Relaxed point defects in Ba3W2O9 (R-3c)

Each is one defect in a periodic cell, named by the atoms that it adds and removes. Nearby atoms may have rearranged, and its site needn't be the most stable one. Unless it was free, the lattice is the bulk crystal's, which may come from another functional.

Y in place of one Ba atom (Ba11O36W8Y, atomic moments summing to 0.9 μB), loosely relaxed in r2SCAN:
56
Lattice="-5.0792 -8.7975 0 -10.1584 0 0 0 -5.865 -9.3336" pbc="T T T"
W -5.054 -8.813 -9.148
O -3.411 -8.762 -8.371
O -5.916 -7.437 -8.377
O -10.759 -13.096 -8.277
Ba -13.537 -11.773 -8.26
O -5.825 -10.248 -8.344
O -11.01 -10.571 -8.167
Ba -3.36 -5.862 -8.167
O -8.666 -11.675 -8.149
Ba -8.411 -8.813 -8.08
O -5.811 -13.298 -7.994
O -10.742 -7.369 -7.866
O -8.343 -5.702 -7.832
W -10.051 -5.869 -7.116
W -10.146 -11.846 -6.757
O -11.829 -12.125 -6.015
O -4.153 -4.378 -5.951
O -9.537 -10.353 -5.927
Ba -6.715 -11.762 -5.839
O -6.733 -8.962 -5.788
Ba -11.911 -8.879 -5.85
O -4.296 -7.382 -5.837
O -1.503 -5.856 -5.769
O -4.222 -10.172 -5.66
O -8.985 -7.045 -5.673
O -9.308 -4.469 -5.703
Y -7.275 -5.494 -5.457
W -5.131 -8.731 -4.987
W -10.167 -5.866 -4.359
O -5.916 -7.493 -3.587
O -10.86 -7.375 -3.629
Ba -3.415 -5.891 -3.58
O -5.906 -4.414 -3.61
O -11.109 -10.383 -3.511
Ba -8.437 -8.812 -3.508
O -13.808 -8.695 -3.481
O -8.446 -5.648 -3.536
O -11.004 -4.439 -3.545
O -3.499 -2.892 -3.521
O -5.807 -10.057 -3.431
Ba -8.607 -2.847 -3.349
W -5.145 -2.974 -2.758
W -5.083 -8.769 -2.012
O -4.354 -7.271 -1.29
O -4.323 -4.205 -1.309
O -6.567 -3.021 -1.281
Ba -1.76 -2.957 -1.278
O -4.404 -1.647 -1.3
Ba -11.793 -8.812 -1.183
O -6.723 -8.799 -1.228
O -11.783 -5.909 -1.156
Ba -6.793 -5.837 -1.199
O -9.278 -1.29 -1.154
O -9.264 -7.199 -1.14
O -9.391 -4.355 -1.015
W -10.172 -5.849 -0.332

Y in place of one Ba atom (Ba11O36W8Y, charge +1), loosely relaxed in HSE06:
56
Lattice="-5.0792 -8.7975 0 -10.1584 0 0 0 -5.865 -9.3336" pbc="T T T"
W -5.02 -8.831 -9.066
O -3.402 -8.839 -8.272
O -5.705 -7.252 -8.319
Ba -3.168 -5.884 -8.332
Ba -13.491 -11.745 -8.157
O -5.973 -10.107 -8.232
Ba -8.499 -8.872 -8.17
O -5.665 -13.274 -8.076
O -11.053 -13.098 -8.068
O -8.742 -11.943 -8.068
O -10.827 -10.529 -8.096
O -10.823 -7.286 -8.068
O -8.304 -6.025 -7.769
W -10.066 -5.897 -7.188
W -10.236 -11.763 -6.621
Y -6.302 -6.092 -6.601
O -11.859 -11.525 -5.889
O -9.224 -10.483 -5.868
O -4.467 -10.132 -5.864
O -1.461 -5.789 -5.898
O -4.655 -4.567 -5.887
Ba -6.728 -11.825 -5.835
Ba -11.872 -8.694 -5.798
O -6.753 -8.298 -5.814
O -4.309 -7.279 -5.79
O -9.553 -7.197 -5.679
O -9.362 -4.632 -5.724
W -5.15 -8.719 -5.003
W -10.152 -5.859 -4.276
O -5.969 -9.947 -3.659
Ba -8.431 -2.932 -3.651
O -13.816 -8.799 -3.627
Ba -8.412 -8.725 -3.557
Ba -3.463 -5.842 -3.55
O -10.977 -4.39 -3.585
O -10.917 -10.24 -3.452
O -11.139 -7.193 -3.544
O -5.752 -7.446 -3.432
O -8.608 -5.923 -3.399
O -3.454 -3.02 -3.433
O -5.962 -4.263 -3.315
W -5.067 -2.852 -2.642
W -5.069 -8.76 -2.078
O -9.377 -1.486 -1.467
Ba -11.817 -8.803 -1.254
O -6.679 -8.786 -1.263
Ba -1.674 -2.983 -1.289
O -4.159 -7.474 -1.222
Ba -6.741 -5.797 -1.249
O -4.232 -1.697 -1.213
O -4.381 -4.231 -1.115
O -6.503 -2.806 -1.14
O -9.402 -7.383 -1.009
O -11.762 -5.837 -0.985
O -9.264 -4.555 -0.989
W -10.132 -5.931 -0.228

Y in place of one Ba atom (Ba11O36W8Y, atomic moments summing to 0.9 μB), loosely relaxed in HSE06:
56
Lattice="-5.0792 -8.7975 0 -10.1584 0 0 0 -5.865 -9.3336" pbc="T T T"
W -5.052 -8.813 -9.149
O -5.821 -10.247 -8.357
O -3.411 -8.763 -8.384
O -5.913 -7.441 -8.386
O -10.754 -13.087 -8.275
Ba -13.529 -11.781 -8.257
O -11.006 -10.582 -8.164
Ba -3.368 -5.853 -8.166
O -8.679 -11.676 -8.149
Ba -8.41 -8.822 -8.075
O -5.807 -13.3 -7.982
O -10.736 -7.366 -7.855
O -8.346 -5.704 -7.824
W -10.047 -5.866 -7.118
W -10.147 -11.849 -6.753
O -11.825 -12.131 -6.022
O -4.152 -4.376 -5.962
O -9.544 -10.355 -5.937
Ba -6.717 -11.756 -5.837
O -6.729 -8.956 -5.778
Ba -11.912 -8.879 -5.843
O -4.302 -7.382 -5.825
O -1.487 -5.854 -5.773
O -4.222 -10.169 -5.651
O -8.993 -7.032 -5.676
O -9.318 -4.476 -5.704
Y -7.297 -5.487 -5.452
W -5.13 -8.734 -4.986
W -10.164 -5.863 -4.357
O -5.91 -7.503 -3.589
O -10.857 -7.371 -3.644
Ba -3.417 -5.891 -3.581
O -11.001 -4.437 -3.558
O -5.901 -4.413 -3.596
O -11.108 -10.386 -3.498
Ba -8.431 -8.807 -3.509
O -13.817 -8.693 -3.481
O -8.446 -5.648 -3.545
O -3.502 -2.888 -3.509
O -5.801 -10.05 -3.432
Ba -8.61 -2.849 -3.354
W -5.145 -2.974 -2.759
W -5.083 -8.769 -2.017
O -4.357 -7.275 -1.303
O -4.328 -4.197 -1.308
O -6.555 -3.022 -1.28
Ba -1.767 -2.963 -1.284
O -4.407 -1.658 -1.299
Ba -11.785 -8.818 -1.18
O -6.719 -8.8 -1.24
Ba -6.792 -5.831 -1.207
O -9.28 -1.288 -1.169
O -9.264 -7.197 -1.128
O -11.78 -5.911 -1.141
O -9.393 -4.357 -1.001
W -10.17 -5.85 -0.331

Y in place of one Ba atom (Ba11O36W8Y, charge -1), loosely relaxed in HSE06:
56
Lattice="-5.0792 -8.7975 0 -10.1584 0 0 0 -5.865 -9.3336" pbc="T T T"
W -5.034 -8.807 -9.146
O -5.817 -10.238 -8.362
O -3.397 -8.766 -8.379
O -5.897 -7.444 -8.367
O -10.77 -13.088 -8.292
Ba -13.576 -11.848 -8.265
O -11.011 -10.582 -8.199
O -8.678 -11.7 -8.142
Ba -3.287 -5.832 -8.11
O -5.799 -13.278 -7.968
Ba -8.411 -8.769 -8.038
O -8.356 -5.683 -7.84
O -10.757 -7.416 -7.715
W -10.068 -5.881 -7.03
W -10.157 -11.836 -6.774
O -11.845 -12.031 -6.045
O -9.525 -10.357 -5.948
O -4.275 -4.41 -5.947
Ba -6.695 -11.772 -5.849
Ba -11.951 -8.967 -5.838
O -6.723 -8.976 -5.763
O -4.291 -7.412 -5.813
O -1.611 -5.684 -5.782
O -8.84 -7.022 -5.688
O -9.271 -4.424 -5.717
O -4.243 -10.191 -5.626
Y -7.291 -5.449 -5.489
W -5.135 -8.744 -4.96
W -10.164 -5.871 -4.477
O -10.859 -7.407 -3.803
O -5.904 -7.52 -3.566
Ba -3.365 -5.886 -3.62
O -8.443 -5.629 -3.572
O -10.981 -4.422 -3.59
O -5.898 -4.398 -3.589
O -11.115 -10.38 -3.485
Ba -8.438 -8.756 -3.517
O -13.812 -8.716 -3.462
O -3.509 -2.872 -3.51
O -5.807 -10.058 -3.405
Ba -8.645 -2.903 -3.343
W -5.148 -2.966 -2.75
W -5.078 -8.782 -2.001
O -4.346 -7.28 -1.311
O -4.319 -4.194 -1.311
O -6.553 -3.015 -1.269
Ba -1.769 -2.991 -1.325
O -4.406 -1.652 -1.287
O -6.715 -8.802 -1.224
O -11.77 -5.93 -1.182
Ba -6.791 -5.828 -1.218
Ba -11.802 -8.839 -1.128
O -9.261 -7.207 -1.133
O -9.287 -1.304 -1.141
O -9.379 -4.37 -0.988
W -10.177 -5.861 -0.339

F in place of one O atom (Ba12FO35W8, charge -1), loosely relaxed in r2SCAN:
56
Lattice="-5.0792 -8.7975 0 -10.1584 0 0 0 -5.865 -9.3336" pbc="T T T"
W -5.094 -8.823 -9.044
O -5.918 -10.247 -8.28
O -3.464 -8.834 -8.26
O -5.909 -7.405 -8.256
F -5.931 -13.235 -8.162
O -10.892 -13.021 -8.207
O -8.687 -11.745 -8.193
O -10.903 -10.459 -8.205
Ba -8.501 -8.816 -8.167
Ba -13.562 -11.807 -8.147
Ba -3.332 -5.861 -8.142
O -11.058 -7.281 -7.96
O -8.509 -5.771 -7.977
W -10.103 -5.984 -7.024
W -10.161 -11.736 -6.737
O -11.805 -11.735 -5.96
O -9.358 -10.324 -5.936
O -9.267 -7.344 -5.875
O -1.657 -5.697 -5.895
O -9.481 -4.363 -5.89
O -4.295 -4.354 -5.931
Ba -6.778 -11.744 -5.777
Ba -11.882 -8.838 -5.835
Ba -6.751 -5.858 -5.841
O -4.237 -10.182 -5.722
O -6.703 -8.812 -5.741
O -4.266 -7.369 -5.729
W -5.084 -8.785 -4.935
W -10.176 -5.843 -4.537
O -11.046 -7.274 -3.736
O -8.504 -5.798 -3.705
O -10.985 -4.426 -3.597
O -5.816 -10.076 -3.477
O -13.78 -8.775 -3.454
Ba -8.482 -8.728 -3.53
O -5.847 -7.515 -3.48
Ba -3.326 -5.88 -3.509
Ba -8.547 -2.964 -3.509
O -11.009 -10.3 -3.423
O -5.877 -4.339 -3.446
O -3.448 -2.878 -3.434
W -5.086 -2.911 -2.656
W -5.095 -8.795 -1.995
Ba -6.79 -5.817 -1.275
O -6.744 -8.811 -1.242
O -4.305 -7.359 -1.224
O -4.345 -4.203 -1.197
O -6.57 -2.948 -1.187
Ba -1.732 -2.943 -1.172
O -4.367 -1.654 -1.171
O -9.348 -1.406 -1.206
Ba -11.855 -8.831 -1.148
O -9.347 -7.291 -1.135
O -11.805 -5.88 -1.106
O -9.335 -4.457 -1.099
W -10.165 -5.881 -0.338

F in place of one O atom (Ba12FO35W8, atomic moments summing to 0.9 μB), loosely relaxed in r2SCAN:
56
Lattice="-5.0792 -8.7975 0 -10.1584 0 0 0 -5.865 -9.3336" pbc="T T T"
W -5.084 -8.784 -9.03
O -3.445 -8.833 -8.259
O -10.919 -12.989 -8.219
Ba -13.527 -11.728 -8.207
O -8.689 -11.746 -8.21
O -10.887 -10.433 -8.22
O -5.934 -10.185 -8.25
Ba -8.498 -8.803 -8.165
O -5.863 -7.348 -8.243
Ba -3.364 -5.822 -8.229
O -8.485 -5.857 -8.096
O -5.88 -13.225 -8.03
O -11.03 -7.254 -7.913
W -10.088 -5.843 -7.247
W -10.156 -11.743 -6.746
O -11.8 -11.722 -5.971
O -9.347 -10.318 -5.958
O -4.288 -4.358 -5.948
Ba -6.756 -11.679 -5.845
Ba -11.857 -8.862 -5.843
O -9.253 -7.154 -5.835
Ba -6.752 -5.867 -5.834
F -1.807 -5.704 -5.849
O -9.437 -4.511 -5.834
O -4.253 -10.218 -5.696
O -6.687 -8.803 -5.727
O -4.221 -7.39 -5.724
W -5.06 -8.782 -4.928
W -10.09 -5.839 -4.427
O -11.058 -7.24 -3.778
O -8.494 -5.876 -3.572
O -10.956 -4.419 -3.641
O -5.833 -10.062 -3.451
Ba -8.443 -8.772 -3.521
O -5.808 -7.506 -3.482
Ba -3.374 -5.881 -3.465
Ba -8.501 -2.905 -3.45
O -10.979 -10.291 -3.418
O -13.765 -8.811 -3.442
O -5.911 -4.329 -3.424
O -3.449 -2.92 -3.429
W -5.084 -2.918 -2.644
W -5.092 -8.792 -1.989
Ba -11.841 -8.82 -1.153
O -6.738 -8.773 -1.222
O -4.276 -7.362 -1.226
Ba -6.758 -5.827 -1.163
O -4.363 -4.207 -1.175
O -6.56 -2.898 -1.167
Ba -1.739 -2.93 -1.199
O -4.329 -1.652 -1.169
O -9.37 -1.408 -1.185
O -9.385 -7.283 -1.136
O -11.806 -5.825 -1.136
O -9.318 -4.442 -1.12
W -10.17 -5.845 -0.351

F in place of one O atom (Ba12FO35W8, charge +1), loosely relaxed in r2SCAN:
56
Lattice="-5.0792 -8.7975 0 -10.1584 0 0 0 -5.865 -9.3336" pbc="T T T"
W -5.074 -8.819 -9.037
O -5.901 -10.248 -8.27
Ba -8.436 -8.914 -8.254
O -5.898 -7.401 -8.256
O -10.886 -13.022 -8.191
Ba -13.508 -11.743 -8.183
O -8.668 -11.743 -8.199
O -10.887 -10.459 -8.204
O -3.447 -8.827 -8.242
Ba -3.402 -5.849 -8.177
F -5.912 -13.253 -8.068
O -10.999 -7.251 -8.129
O -8.544 -5.795 -8.122
W -10.055 -6.052 -7.191
W -10.151 -11.727 -6.729
O -9.345 -10.301 -5.953
O -11.789 -11.741 -5.946
O -9.365 -7.221 -5.93
O -1.439 -5.844 -5.859
O -4.238 -4.336 -5.942
Ba -6.79 -11.695 -5.815
Ba -11.884 -8.839 -5.808
Ba -6.72 -5.845 -5.815
O -9.455 -4.598 -5.849
O -4.27 -10.218 -5.712
O -6.714 -8.783 -5.729
O -4.25 -7.379 -5.724
W -5.085 -8.79 -4.939
W -10.21 -5.751 -4.338
O -10.987 -7.239 -3.667
O -8.54 -5.853 -3.656
O -5.825 -10.062 -3.469
O -13.766 -8.785 -3.462
Ba -8.447 -8.765 -3.476
O -5.824 -7.503 -3.475
O -10.993 -4.387 -3.504
Ba -8.458 -2.863 -3.455
O -10.989 -10.305 -3.418
Ba -3.429 -5.91 -3.446
O -5.876 -4.345 -3.436
O -3.436 -2.898 -3.436
W -5.066 -2.92 -2.648
W -5.091 -8.796 -1.995
Ba -11.835 -8.836 -1.159
O -6.728 -8.797 -1.217
O -4.299 -7.363 -1.212
Ba -6.765 -5.826 -1.238
O -4.333 -4.21 -1.184
O -6.559 -2.948 -1.179
Ba -1.732 -2.93 -1.156
O -4.345 -1.663 -1.164
O -9.335 -1.409 -1.217
O -9.353 -7.31 -1.122
O -11.795 -5.88 -1.108
O -9.323 -4.482 -1.124
W -10.157 -5.889 -0.333

F in place of one O atom (Ba12FO35W8, charge -3), loosely relaxed in r2SCAN:
56
Lattice="-5.0792 -8.7975 0 -10.1584 0 0 0 -5.865 -9.3336" pbc="T T T"
W -5.074 -8.831 -9.241
O -5.918 -10.279 -8.378
O -3.428 -8.84 -8.316
O -5.885 -7.391 -8.311
F -5.911 -13.248 -8.16
O -10.869 -13.033 -8.182
O -8.669 -11.762 -8.168
Ba -13.595 -11.723 -8.17
O -10.88 -10.47 -8.183
Ba -8.373 -8.826 -8.188
Ba -3.373 -5.972 -8.161
O -11.058 -7.271 -7.959
O -8.488 -5.783 -7.954
W -10.085 -5.989 -7.021
W -10.143 -11.751 -6.715
O -11.791 -11.737 -5.946
O -9.322 -10.344 -5.926
O -9.292 -7.376 -5.872
O -1.638 -5.705 -5.885
O -9.483 -4.359 -5.888
O -4.291 -4.377 -5.911
Ba -11.861 -8.848 -5.834
Ba -6.721 -5.872 -5.836
Ba -6.772 -11.76 -5.734
O -4.215 -10.194 -5.718
O -6.688 -8.817 -5.739
O -4.239 -7.379 -5.718
W -5.065 -8.797 -4.939
W -10.161 -5.853 -4.525
O -11.052 -7.268 -3.721
O -8.484 -5.822 -3.723
O -10.96 -4.438 -3.581
O -5.811 -10.079 -3.485
O -13.763 -8.812 -3.453
Ba -8.525 -8.846 -3.494
O -5.806 -7.518 -3.486
Ba -3.348 -5.806 -3.464
Ba -8.423 -2.972 -3.473
O -10.972 -10.283 -3.353
O -3.409 -2.891 -3.368
O -5.885 -4.373 -3.349
W -5.07 -2.935 -2.452
W -5.074 -8.807 -2.004
O -6.723 -8.773 -1.253
Ba -6.771 -5.843 -1.255
O -4.255 -7.401 -1.212
O -4.183 -4.39 -1.193
Ba -1.724 -2.955 -1.164
O -6.768 -2.909 -1.186
O -4.232 -1.493 -1.163
O -9.382 -1.434 -1.194
Ba -11.824 -8.851 -1.149
O -9.308 -7.281 -1.123
O -11.774 -5.922 -1.086
O -9.331 -4.468 -1.087
W -10.142 -5.893 -0.309

F in place of one O atom (Ba12FO35W8, charge -2, atomic moments summing to 0.9 μB), loosely relaxed in r2SCAN:
56
Lattice="-5.0792 -8.7975 0 -10.1584 0 0 0 -5.865 -9.3336" pbc="T T T"
W -5.092 -8.831 -9.044
O -5.918 -10.257 -8.28
O -3.458 -8.847 -8.267
O -5.894 -7.407 -8.254
F -5.951 -13.216 -8.176
O -10.891 -13.04 -8.209
O -8.69 -11.763 -8.186
O -10.907 -10.475 -8.196
Ba -13.575 -11.835 -8.129
Ba -8.532 -8.773 -8.143
Ba -3.294 -5.878 -8.126
O -11.038 -7.32 -7.957
O -8.486 -5.814 -7.977
W -10.115 -5.955 -7.003
W -10.165 -11.754 -6.735
O -11.811 -11.756 -5.956
O -9.351 -10.346 -5.93
O -9.267 -7.396 -5.863
Ba -6.795 -5.877 -5.851
O -1.686 -5.64 -5.883
O -4.315 -4.377 -5.921
O -9.519 -4.291 -5.888
Ba -6.785 -11.733 -5.756
Ba -11.834 -8.816 -5.845
O -4.205 -10.162 -5.725
O -6.684 -8.811 -5.749
O -4.25 -7.358 -5.735
W -5.065 -8.775 -4.938
W -10.175 -5.84 -4.572
O -11.043 -7.278 -3.729
O -8.494 -5.801 -3.711
Ba -8.506 -8.697 -3.556
O -10.997 -4.396 -3.587
O -5.812 -10.067 -3.487
O -5.839 -7.506 -3.484
Ba -3.283 -5.865 -3.529
Ba -8.571 -2.991 -3.535
O -11.016 -10.292 -3.421
O -13.775 -8.767 -3.45
O -5.88 -4.332 -3.442
O -3.45 -2.87 -3.435
W -5.09 -2.904 -2.655
W -5.095 -8.788 -2.004
O -6.746 -8.807 -1.251
Ba -6.793 -5.813 -1.281
O -4.306 -7.357 -1.22
O -4.345 -4.205 -1.2
Ba -1.717 -2.95 -1.193
O -6.571 -2.948 -1.183
O -4.369 -1.655 -1.17
O -9.353 -1.41 -1.22
Ba -11.867 -8.833 -1.133
O -9.344 -7.295 -1.135
O -11.807 -5.886 -1.094
O -9.334 -4.461 -1.086
W -10.164 -5.89 -0.329

F in place of one O atom (Ba12FO35W8, charge +1), relaxed in HSE06:
56
Lattice="-5.0792 -8.7975 0 -10.1584 0 0 0 -5.865 -9.3336" pbc="T T T"
W -5.076 -8.817 -9.042
O -5.897 -10.245 -8.28
Ba -8.436 -8.931 -8.257
O -3.452 -8.824 -8.253
O -5.9 -7.406 -8.265
O -10.881 -13.015 -8.191
Ba -13.492 -11.736 -8.187
O -8.674 -11.744 -8.2
O -10.881 -10.466 -8.204
Ba -3.417 -5.844 -8.182
F -5.912 -13.25 -8.056
O -10.999 -7.245 -8.122
O -8.548 -5.794 -8.115
W -10.054 -6.053 -7.189
W -10.15 -11.728 -6.734
O -11.784 -11.742 -5.957
O -9.348 -10.304 -5.963
O -4.239 -4.334 -5.954
O -9.367 -7.22 -5.934
O -1.43 -5.844 -5.86
O -9.458 -4.606 -5.851
Ba -6.792 -11.692 -5.813
Ba -11.885 -8.839 -5.807
Ba -6.718 -5.844 -5.814
O -4.272 -10.216 -5.698
O -6.709 -8.785 -5.716
O -4.249 -7.385 -5.711
W -5.084 -8.79 -4.931
W -10.212 -5.752 -4.346
O -10.984 -7.239 -3.681
O -8.545 -5.853 -3.671
O -5.821 -10.056 -3.467
O -13.772 -8.784 -3.461
Ba -8.434 -8.768 -3.471
O -5.82 -7.51 -3.475
O -10.992 -4.392 -3.515
Ba -8.461 -2.852 -3.45
O -10.985 -10.308 -3.406
Ba -3.44 -5.917 -3.444
O -5.875 -4.341 -3.424
O -3.441 -2.9 -3.422
W -5.068 -2.921 -2.641
W -5.09 -8.795 -1.999
Ba -11.83 -8.842 -1.16
O -6.724 -8.794 -1.228
O -4.301 -7.365 -1.222
Ba -6.761 -5.816 -1.238
O -4.338 -4.203 -1.183
O -6.552 -2.947 -1.178
Ba -1.742 -2.93 -1.158
O -4.349 -1.668 -1.163
O -9.339 -1.405 -1.226
O -9.353 -7.305 -1.112
O -11.789 -5.881 -1.099
O -9.324 -4.484 -1.114
W -10.156 -5.888 -0.328

F in place of one O atom (Ba12FO35W8, atomic moments summing to 0.9 μB), relaxed in HSE06:
56
Lattice="-5.0792 -8.7975 0 -10.1584 0 0 0 -5.865 -9.3336" pbc="T T T"
W -5.109 -8.818 -9.039
O -5.934 -10.237 -8.273
O -3.485 -8.84 -8.255
O -5.917 -7.399 -8.26
F -5.966 -13.209 -8.215
O -10.884 -13.004 -8.183
Ba -13.511 -11.746 -8.161
O -8.688 -11.728 -8.178
O -10.896 -10.46 -8.177
Ba -8.496 -8.857 -8.174
Ba -3.403 -5.853 -8.171
O -11.122 -7.256 -8.083
O -8.499 -5.709 -8.088
W -10.084 -6.009 -7.241
W -10.159 -11.735 -6.717
O -11.792 -11.75 -5.941
O -9.354 -10.319 -5.935
O -9.375 -7.222 -5.894
O -4.251 -4.345 -5.942
Ba -6.768 -11.744 -5.841
Ba -11.861 -8.784 -5.842
Ba -6.791 -5.857 -5.843
O -1.479 -5.831 -5.846
O -9.465 -4.563 -5.849
O -4.267 -10.221 -5.722
O -6.709 -8.809 -5.743
O -4.256 -7.391 -5.737
W -5.085 -8.799 -4.957
W -10.201 -5.797 -4.404
O -10.981 -7.256 -3.657
O -8.543 -5.863 -3.663
O -10.981 -4.427 -3.551
O -5.812 -10.07 -3.494
O -13.779 -8.786 -3.484
Ba -8.456 -8.76 -3.52
O -5.831 -7.522 -3.513
Ba -3.422 -5.907 -3.488
Ba -8.487 -2.88 -3.478
O -10.995 -10.311 -3.401
O -5.88 -4.341 -3.419
O -3.446 -2.901 -3.409
W -5.077 -2.92 -2.635
W -5.099 -8.792 -2.03
O -6.741 -8.796 -1.279
O -4.31 -7.356 -1.27
Ba -6.776 -5.817 -1.226
O -4.359 -4.203 -1.176
O -6.567 -2.942 -1.177
O -4.364 -1.664 -1.156
O -9.351 -1.393 -1.235
Ba -11.851 -8.83 -1.143
O -9.355 -7.284 -1.095
O -11.796 -5.862 -1.081
O -9.336 -4.457 -1.083
Ba -1.753 -2.913 -1.131
W -10.163 -5.87 -0.311

F in place of one O atom (Ba12FO35W8, charge -1), relaxed in HSE06:
56
Lattice="-5.0792 -8.7975 0 -10.1584 0 0 0 -5.865 -9.3336" pbc="T T T"
W -5.095 -8.825 -9.051
O -5.918 -10.244 -8.29
O -3.47 -8.839 -8.271
O -5.907 -7.411 -8.267
F -5.931 -13.236 -8.161
O -10.886 -13.017 -8.208
O -8.692 -11.745 -8.193
O -10.898 -10.465 -8.206
Ba -8.513 -8.815 -8.167
Ba -13.55 -11.817 -8.145
Ba -3.33 -5.858 -8.139
O -11.06 -7.28 -7.951
O -8.51 -5.772 -7.972
W -10.102 -5.984 -7.028
W -10.161 -11.736 -6.745
O -11.799 -11.736 -5.972
O -9.359 -10.327 -5.948
O -9.275 -7.328 -5.874
O -1.641 -5.694 -5.896
O -9.489 -4.374 -5.894
O -4.295 -4.35 -5.944
Ba -6.772 -11.751 -5.771
Ba -11.88 -8.834 -5.835
Ba -6.758 -5.856 -5.84
O -4.24 -10.179 -5.707
O -6.698 -8.812 -5.727
O -4.268 -7.373 -5.715
W -5.083 -8.785 -4.926
W -10.177 -5.84 -4.536
O -11.043 -7.27 -3.745
O -8.507 -5.794 -3.715
O -10.985 -4.429 -3.605
O -5.815 -10.068 -3.475
O -13.786 -8.776 -3.453
Ba -8.476 -8.718 -3.53
O -5.843 -7.519 -3.478
Ba -3.32 -5.886 -3.512
Ba -8.559 -2.965 -3.511
O -11.008 -10.305 -3.411
O -5.873 -4.334 -3.436
O -3.455 -2.875 -3.421
W -5.088 -2.911 -2.647
W -5.095 -8.793 -2.004
O -6.74 -8.808 -1.254
Ba -6.784 -5.806 -1.277
O -4.306 -7.362 -1.237
O -4.349 -4.199 -1.197
O -6.565 -2.948 -1.186
Ba -1.742 -2.947 -1.176
O -4.37 -1.66 -1.168
O -9.353 -1.403 -1.219
Ba -11.85 -8.841 -1.145
O -9.346 -7.287 -1.122
O -11.799 -5.882 -1.094
O -9.336 -4.46 -1.085
W -10.164 -5.882 -0.33

F in place of one O atom (Ba12FO35W8, charge -2, atomic moments summing to 0.9 μB), loosely relaxed in HSE06:
56
Lattice="-5.0792 -8.7975 0 -10.1584 0 0 0 -5.865 -9.3336" pbc="T T T"
W -5.09 -8.835 -9.051
O -5.915 -10.252 -8.291
O -3.463 -8.855 -8.28
O -5.885 -7.417 -8.264
F -5.956 -13.204 -8.176
O -10.886 -13.037 -8.21
O -8.698 -11.766 -8.185
O -10.903 -10.489 -8.196
Ba -13.57 -11.858 -8.124
Ba -8.552 -8.758 -8.132
Ba -3.279 -5.876 -8.121
O -11.033 -7.332 -7.956
O -8.478 -5.828 -7.974
W -10.12 -5.947 -7.005
W -10.167 -11.759 -6.74
O -11.807 -11.755 -5.97
O -9.356 -10.359 -5.939
Ba -11.82 -8.799 -5.853
O -9.275 -7.388 -5.85
Ba -6.811 -5.886 -5.863
O -1.676 -5.63 -5.874
O -4.316 -4.375 -5.936
O -9.534 -4.293 -5.88
Ba -6.779 -11.74 -5.747
O -4.207 -10.156 -5.713
O -6.674 -8.812 -5.737
O -4.25 -7.36 -5.722
W -5.06 -8.773 -4.933
W -10.176 -5.839 -4.573
O -11.049 -7.27 -3.737
O -8.495 -5.793 -3.726
Ba -8.501 -8.684 -3.564
O -10.999 -4.401 -3.589
O -5.809 -10.058 -3.488
O -5.834 -7.511 -3.484
Ba -3.276 -5.866 -3.531
Ba -8.588 -2.992 -3.541
O -11.015 -10.299 -3.409
O -13.782 -8.764 -3.45
O -5.878 -4.326 -3.433
O -3.46 -2.865 -3.422
W -5.092 -2.903 -2.648
W -5.096 -8.786 -2.013
O -6.743 -8.802 -1.269
Ba -6.789 -5.799 -1.287
O -4.307 -7.361 -1.235
O -4.35 -4.201 -1.203
Ba -1.727 -2.953 -1.189
O -6.563 -2.948 -1.183
O -4.371 -1.663 -1.168
O -9.358 -1.403 -1.238
Ba -11.862 -8.845 -1.123
O -9.343 -7.291 -1.122
O -11.8 -5.891 -1.08
O -9.335 -4.465 -1.068
W -10.162 -5.892 -0.321

F in place of one O atom (Ba12FO35W8, charge -3), loosely relaxed in HSE06:
56
Lattice="-5.0792 -8.7975 0 -10.1584 0 0 0 -5.865 -9.3336" pbc="T T T"
W -5.075 -8.831 -9.247
O -5.918 -10.274 -8.385
O -3.434 -8.843 -8.324
O -5.883 -7.396 -8.317
F -5.914 -13.251 -8.159
O -10.865 -13.029 -8.183
O -8.673 -11.763 -8.168
Ba -13.598 -11.717 -8.172
O -10.875 -10.476 -8.183
Ba -8.368 -8.822 -8.193
Ba -3.376 -5.985 -8.161
O -11.057 -7.272 -7.953
O -8.49 -5.776 -7.951
W -10.086 -5.988 -7.031
W -10.143 -11.751 -6.724
O -11.787 -11.738 -5.963
O -9.323 -10.346 -5.944
O -9.3 -7.357 -5.871
O -1.62 -5.705 -5.885
O -9.491 -4.374 -5.889
O -4.291 -4.374 -5.928
Ba -11.858 -8.843 -5.832
Ba -6.728 -5.873 -5.836
Ba -6.767 -11.77 -5.724
O -4.218 -10.192 -5.701
O -6.684 -8.819 -5.722
O -4.242 -7.383 -5.7
W -5.065 -8.798 -4.928
W -10.162 -5.85 -4.517
O -11.051 -7.264 -3.726
O -8.486 -5.822 -3.729
O -10.957 -4.438 -3.584
O -5.808 -10.074 -3.484
Ba -8.53 -8.853 -3.489
O -13.768 -8.81 -3.452
O -5.803 -7.522 -3.486
Ba -3.348 -5.797 -3.463
Ba -8.419 -2.974 -3.47
O -3.416 -2.889 -3.361
O -10.97 -10.289 -3.348
O -5.881 -4.368 -3.342
W -5.07 -2.934 -2.445
W -5.074 -8.807 -2.014
O -6.717 -8.77 -1.267
Ba -6.762 -5.827 -1.257
O -4.257 -7.406 -1.228
O -4.188 -4.381 -1.194
Ba -1.743 -2.957 -1.167
O -6.758 -2.908 -1.185
O -4.237 -1.501 -1.161
O -9.388 -1.43 -1.209
Ba -11.813 -8.869 -1.15
O -9.306 -7.278 -1.108
O -11.767 -5.925 -1.072
O -9.334 -4.471 -1.071
W -10.14 -5.894 -0.301
